Relaxed structures: P6/mmm BaAg5(0001) on Fm-3m CoSi2(111)

3 cells of BaAg5(0001) on 7 of CoSi2(111), with [01-10] along [2-31]; the film is strained by −1.6% and −1.6% in the plane and +1.6% along its normal. The learned potential PET-MAD placed the film on the substrate, for up to three pairs of terminations. DFT then relaxed up to 6 Å on each side of the interface, with the rest of the substrate held and the rest of the film rigid, and the same atoms of each slab alone.

The interface (45 Ag, 9 Ba, 28 Co and 56 Si atoms), relaxed in r2SCAN+rVV10:
138
Lattice="-1.8766 9.7513 0 -7.5065 -6.5009 0 0 0 38.4" pbc="T T F"
Si -7.512 -4.333 7.16
Si -5.635 -1.082 7.16
Si -1.882 -1.083 7.16
Si -7.512 2.168 7.16
Si -3.759 2.168 7.16
Si -5.635 5.418 7.16
Si -1.882 5.418 7.16
Co -5.634 -3.252 7.777
Co -7.511 -0.002 7.777
Co -3.757 -0.002 7.777
Co -0.004 -0.002 7.777
Co -5.634 3.248 7.777
Co -1.881 3.248 7.777
Co -3.757 6.499 7.777
Si -7.51 -2.167 8.554
Si -3.757 -2.167 8.554
Si -5.634 1.083 8.554
Si -1.881 1.083 8.554
Si -7.51 4.333 8.554
Si -3.757 4.333 8.554
Si -1.881 7.584 8.554
Si -5.633 -3.249 10.077
Si -7.509 0.002 10.077
Si -3.756 0.001 10.077
Si -0.003 0.001 10.077
Si -5.633 3.252 10.077
Si -1.879 3.252 10.077
Si -3.756 6.502 10.077
Co -7.513 -2.167 10.85
Co -3.76 -2.167 10.85
Co -5.637 1.084 10.85
Co -1.883 1.084 10.85
Co -7.513 4.334 10.85
Co -3.76 4.334 10.85
Co -1.883 7.585 10.85
Si -7.51 -4.333 11.617
Si -5.633 -1.083 11.617
Si -1.88 -1.083 11.617
Si -7.51 2.168 11.617
Si -3.757 2.168 11.617
Si -5.633 5.418 11.617
Si -1.88 5.418 11.617
Si -7.504 -2.153 13.15
Si -3.765 -2.16 13.148
Si -5.632 1.083 13.149
Si -1.879 1.092 13.144
Si -7.509 4.338 13.146
Si -1.882 7.593 13.144
Si -3.759 4.341 13.154
Co -7.505 -4.317 13.906
Co -5.632 -1.075 13.942
Co -1.888 -1.072 13.905
Co -7.507 2.167 13.908
Co -3.757 2.169 13.915
Co -5.64 5.429 13.916
Co -1.874 5.431 13.915
Si -0.005 0.015 14.645
Si -5.64 -3.232 14.692
Si -7.503 0.017 14.692
Si -3.759 0.005 14.696
Si -5.637 3.262 14.661
Si -1.88 3.264 14.659
Si -3.76 6.518 14.657
Si -7.497 -4.317 16.171
Si -5.628 -1.075 16.224
Si -1.886 -1.068 16.171
Si -3.749 2.136 16.176
Si -7.505 2.165 16.174
Si -5.666 5.443 16.175
Si -1.844 5.451 16.174
Co -7.506 -6.489 16.937
Co -5.653 -3.236 17.035
Co -7.49 0.026 17.036
Co -3.746 -0.014 17.04
Co -5.633 3.264 16.968
Co -1.879 3.255 16.966
Co -3.747 6.512 16.962
Si -3.752 4.341 17.349
Si -3.746 -2.213 17.605
Si -7.55 -2.141 17.596
Si -5.59 1.117 17.597
Si -1.845 1.099 17.558
Si -7.511 4.311 17.556
Si -1.897 7.611 17.557
Ag -4.973 -4.239 19.671
Ag -8.703 -0.042 19.68
Ag -3.202 1.071 19.676
Ag -6.16 2.413 19.676
Ag -0.837 3.201 19.678
Ag -4.223 7.429 19.684
Ba -5.631 -1.075 20.027
Ba -9.369 3.253 20.161
Ba -3.738 4.359 20.414
Ag -6.593 -3.769 22.055
Ag -3.773 -3.206 22.083
Ag -8.396 -1.61 22.084
Ag -2.812 -0.56 22.069
Ag -7.47 1.11 22.063
Ag -4.702 1.603 22.074
Ag -1.883 2.133 22.109
Ag -6.592 3.839 22.118
Ag -2.762 7.071 22.112
Ag -5.013 -4.3 24.4
Ag -8.12 -3.237 24.395
Ag -8.748 0.017 24.401
Ag -3.156 1.094 24.398
Ag -6.228 2.182 24.396
Ag -4.363 7.582 24.395
Ba -7.506 -6.483 24.521
Ba -5.624 -1.07 24.467
Ba -3.745 4.35 24.616
Ag -6.563 -3.774 26.728
Ag -3.75 -3.235 26.729
Ag -8.439 -1.611 26.728
Ag -2.809 -0.527 26.728
Ag -7.503 1.099 26.729
Ag -4.686 1.643 26.728
Ag -1.873 2.182 26.729
Ag -6.562 3.807 26.728
Ag -2.81 7.061 26.728
Ag -5 -4.315 29.009
Ag -8.123 -3.23 29.01
Ag -2.493 -2.147 29.01
Ag -8.753 0.019 29.009
Ag -3.123 1.102 29.009
Ag -6.247 2.187 29.01
Ba -7.501 -6.483 29.163
Ba -5.624 -1.066 29.163
Ba -3.748 4.351 29.163
Ag -6.569 -3.772 31.298
Ag -3.754 -3.233 31.297
Ag -8.447 -1.607 31.297
Ag -2.817 -0.523 31.297
Ag -7.508 1.101 31.297
Ag -4.692 1.645 31.298
Ag -1.878 2.185 31.297
Ag -6.57 3.811 31.297
Ag -2.816 7.063 31.298

The strained slab of P6/mmm BaAg5(0001) alone (45 Ag and 9 Ba atoms), relaxed in r2SCAN+rVV10:
54
Lattice="-1.8766 9.7513 0 -7.5065 -6.5009 0 0 0 25.6" pbc="T T F"
Ba -5.632 -1.068 6.811
Ba -0.002 0.015 6.811
Ba -3.756 4.349 6.811
Ag -5.001 -4.323 7.25
Ag -2.512 -2.15 7.242
Ag -8.754 0.011 7.25
Ag -3.124 1.095 7.25
Ag -6.265 2.184 7.242
Ag -0.635 3.267 7.242
Ag -6.572 -3.78 9.525
Ag -3.755 -3.238 9.518
Ag -2.817 -0.531 9.518
Ag -7.508 1.096 9.518
Ag -4.695 1.637 9.525
Ag -1.878 2.179 9.518
Ag -6.57 3.803 9.518
Ag -0.94 4.886 9.518
Ag -2.818 7.054 9.525
Ag -5 -4.327 11.818
Ag -2.51 -2.156 11.819
Ba -5.631 -1.073 11.766
Ag -8.754 0.007 11.818
Ba -0.002 0.01 11.766
Ag -3.124 1.091 11.818
Ag -6.263 2.177 11.819
Ag -0.633 3.261 11.819
Ba -3.755 4.344 11.766
Ag -6.568 -3.783 14.127
Ag -3.754 -3.244 14.127
Ag -8.444 -1.619 14.127
Ag -2.814 -0.536 14.127
Ag -7.508 1.09 14.127
Ag -4.691 1.634 14.127
Ag -1.878 2.173 14.127
Ag -6.567 3.798 14.127
Ag -2.814 7.052 14.127
Ag -5.005 -4.324 16.408
Ag -8.128 -3.239 16.409
Ag -2.498 -2.156 16.409
Ag -8.758 0.01 16.408
Ag -3.128 1.093 16.408
Ag -6.251 2.178 16.409
Ba -7.506 -6.492 16.562
Ba -5.629 -1.075 16.562
Ba -3.752 4.343 16.562
Ag -6.574 -3.781 18.696
Ag -3.759 -3.242 18.695
Ag -2.821 -0.532 18.695
Ag -7.512 1.092 18.695
Ag -4.697 1.636 18.696
Ag -1.882 2.176 18.695
Ag -6.575 3.802 18.695
Ag -0.945 4.885 18.695
Ag -2.821 7.054 18.696

The interface (45 Ag, 9 Ba, 28 Co and 56 Si atoms), relaxed in r2SCAN+rVV10:
138
Lattice="-1.8766 9.7513 0 -7.5065 -6.5009 0 0 0 38.4" pbc="T T F"
Si -7.512 -4.333 7.065
Si -5.635 -1.082 7.065
Si -1.882 -1.083 7.065
Si -7.512 2.168 7.065
Si -3.759 2.168 7.065
Si -5.635 5.418 7.065
Si -1.882 5.418 7.065
Co -5.634 -3.252 7.683
Co -7.511 -0.002 7.683
Co -3.757 -0.002 7.683
Co -0.004 -0.002 7.683
Co -5.634 3.248 7.683
Co -1.881 3.248 7.683
Co -3.757 6.499 7.683
Si -7.51 -2.167 8.459
Si -3.757 -2.167 8.459
Si -5.634 1.083 8.459
Si -1.881 1.083 8.459
Si -7.51 4.333 8.459
Si -3.757 4.333 8.459
Si -1.881 7.584 8.459
Si -5.633 -3.249 9.983
Si -7.509 0.002 9.983
Si -3.756 0.001 9.983
Si -0.003 0.001 9.983
Si -5.633 3.252 9.983
Si -1.879 3.252 9.983
Si -3.756 6.502 9.983
Co -7.513 -2.167 10.756
Co -3.76 -2.167 10.756
Co -5.637 1.084 10.756
Co -1.883 1.084 10.756
Co -7.513 4.334 10.756
Co -3.76 4.334 10.756
Co -1.883 7.585 10.756
Si -7.51 -4.333 11.523
Si -5.633 -1.083 11.523
Si -1.88 -1.083 11.523
Si -7.51 2.168 11.523
Si -3.757 2.168 11.523
Si -5.633 5.418 11.523
Si -1.88 5.418 11.523
Si -7.517 -2.146 13.05
Si -3.756 -2.166 13.056
Si -5.632 1.092 13.053
Si -1.883 1.08 13.051
Si -7.494 4.346 13.052
Si -3.747 4.346 13.054
Si -1.885 7.597 13.054
Co -7.508 -4.321 13.795
Co -5.632 -1.069 13.811
Co -1.889 -1.087 13.837
Co -7.502 2.179 13.815
Co -3.758 2.174 13.812
Co -5.612 5.427 13.841
Co -1.884 5.443 13.837
Si -5.634 -3.239 14.547
Si -0.007 0.02 14.545
Si -1.876 3.267 14.55
Si -7.509 0.02 14.586
Si -3.76 0.012 14.586
Si -5.627 3.264 14.587
Si -3.753 6.517 14.638
Si -7.502 -4.321 16.063
Si -5.644 -1.077 16.071
Si -1.881 -1.069 16.115
Si -7.5 2.195 16.073
Si -3.735 2.167 16.071
Si -5.625 5.424 16.117
Si -1.867 5.433 16.114
Co -7.505 -6.479 16.821
Co -5.63 -3.242 16.826
Co -1.865 3.263 16.83
Co -7.49 0.005 16.906
Co -3.754 0.032 16.908
Co -5.639 3.25 16.91
Co -3.748 6.514 17.021
Si -3.79 -2.121 17.417
Si -5.627 1.086 17.433
Si -3.756 4.289 17.408
Si -1.817 7.62 17.415
Si -7.515 -2.178 17.536
Si -1.849 1.083 17.52
Si -7.506 4.364 17.529
Ag -5.089 -0.561 19.417
Ag -7.263 1.399 19.425
Ag -4.442 2.28 19.417
Ag -7.251 -6.051 19.484
Ag -6.136 -3.323 19.485
Ag -1.525 2.794 19.477
Ag -3.352 -2.78 19.706
Ag -3.429 4.888 19.728
Ag -2.528 7.495 19.726
Ba -8.071 -1.133 21.604
Ba -2.48 -0.017 21.595
Ba -6.252 4.269 21.605
Ag -7.49 -4.369 21.804
Ag -5.615 1.043 21.772
Ag -4.993 -2.188 21.856
Ag -8.681 2.135 21.856
Ag -3.089 3.168 21.858
Ag -3.735 6.451 22.003
Ag -7.154 -5.994 24.131
Ag -6.241 -3.287 24.134
Ag -5.298 -0.569 24.127
Ag -7.149 1.589 24.142
Ag -4.353 2.108 24.13
Ag -1.535 2.641 24.142
Ag -3.43 -2.726 24.192
Ag -3.413 4.806 24.184
Ag -2.453 7.555 24.177
Ag -7.48 -4.376 26.461
Ag -4.978 -2.209 26.461
Ba -8.105 -1.125 26.461
Ba -2.475 -0.041 26.461
Ag -5.603 1.041 26.461
Ag -8.731 2.125 26.461
Ag -3.101 3.208 26.461
Ba -6.228 4.292 26.461
Ag -3.727 6.459 26.461
Ag -7.165 -6 28.761
Ag -6.229 -3.292 28.764
Ag -3.412 -2.747 28.758
Ag -5.288 -0.582 28.761
Ag -7.165 1.587 28.758
Ag -4.352 2.125 28.764
Ag -1.535 2.671 28.758
Ag -3.411 4.835 28.761
Ag -2.475 7.542 28.764
Ag -4.976 -2.196 31.048
Ag -8.729 2.138 31.048
Ag -3.099 3.221 31.048
Ag -7.49 -4.373 31.055
Ag -5.614 1.045 31.055
Ag -3.737 6.462 31.055
Ba -8.11 -1.119 31.393
Ba -2.48 -0.035 31.393
Ba -6.233 4.299 31.393

The strained slab of P6/mmm BaAg5(0001) alone (45 Ag and 9 Ba atoms), relaxed in r2SCAN+rVV10:
54
Lattice="-1.8766 9.7513 0 -7.5065 -6.5009 0 0 0 25.6" pbc="T T F"
Ag -7.164 -6.006 6.904
Ag -6.226 -3.297 6.906
Ag -3.409 -2.755 6.902
Ag -5.288 -0.589 6.906
Ag -7.163 1.578 6.903
Ag -4.348 2.12 6.905
Ag -1.533 2.663 6.902
Ag -3.409 4.828 6.905
Ag -2.47 7.537 6.906
Ba -6.225 4.287 8.948
Ba -8.102 -1.131 8.953
Ba -2.472 -0.047 8.95
Ag -7.48 -4.381 9.187
Ag -4.97 -2.216 9.186
Ag -5.603 1.038 9.187
Ag -8.723 2.119 9.186
Ag -3.094 3.202 9.187
Ag -3.727 6.455 9.186
Ag -7.163 -6.007 11.459
Ag -6.224 -3.298 11.459
Ag -3.409 -2.756 11.456
Ag -5.286 -0.589 11.459
Ag -7.163 1.577 11.456
Ag -4.348 2.12 11.459
Ag -1.533 2.661 11.457
Ag -3.41 4.828 11.458
Ag -2.471 7.537 11.459
Ag -7.474 -4.382 13.775
Ag -4.972 -2.215 13.775
Ba -8.1 -1.131 13.775
Ba -2.47 -0.048 13.775
Ag -5.598 1.035 13.775
Ag -8.726 2.119 13.775
Ag -3.096 3.202 13.775
Ba -6.223 4.286 13.775
Ag -3.721 6.453 13.775
Ag -7.159 -6.006 16.074
Ag -6.223 -3.298 16.078
Ag -3.406 -2.753 16.072
Ag -5.283 -0.588 16.074
Ag -7.16 1.581 16.072
Ag -4.347 2.119 16.078
Ag -1.53 2.665 16.072
Ag -3.406 4.829 16.074
Ag -2.47 7.536 16.078
Ag -7.485 -4.379 18.369
Ag -4.97 -2.202 18.362
Ag -5.609 1.039 18.369
Ag -8.724 2.132 18.362
Ag -3.094 3.215 18.362
Ag -3.732 6.456 18.369
Ba -8.105 -1.125 18.707
Ba -2.475 -0.041 18.707
Ba -6.228 4.293 18.707
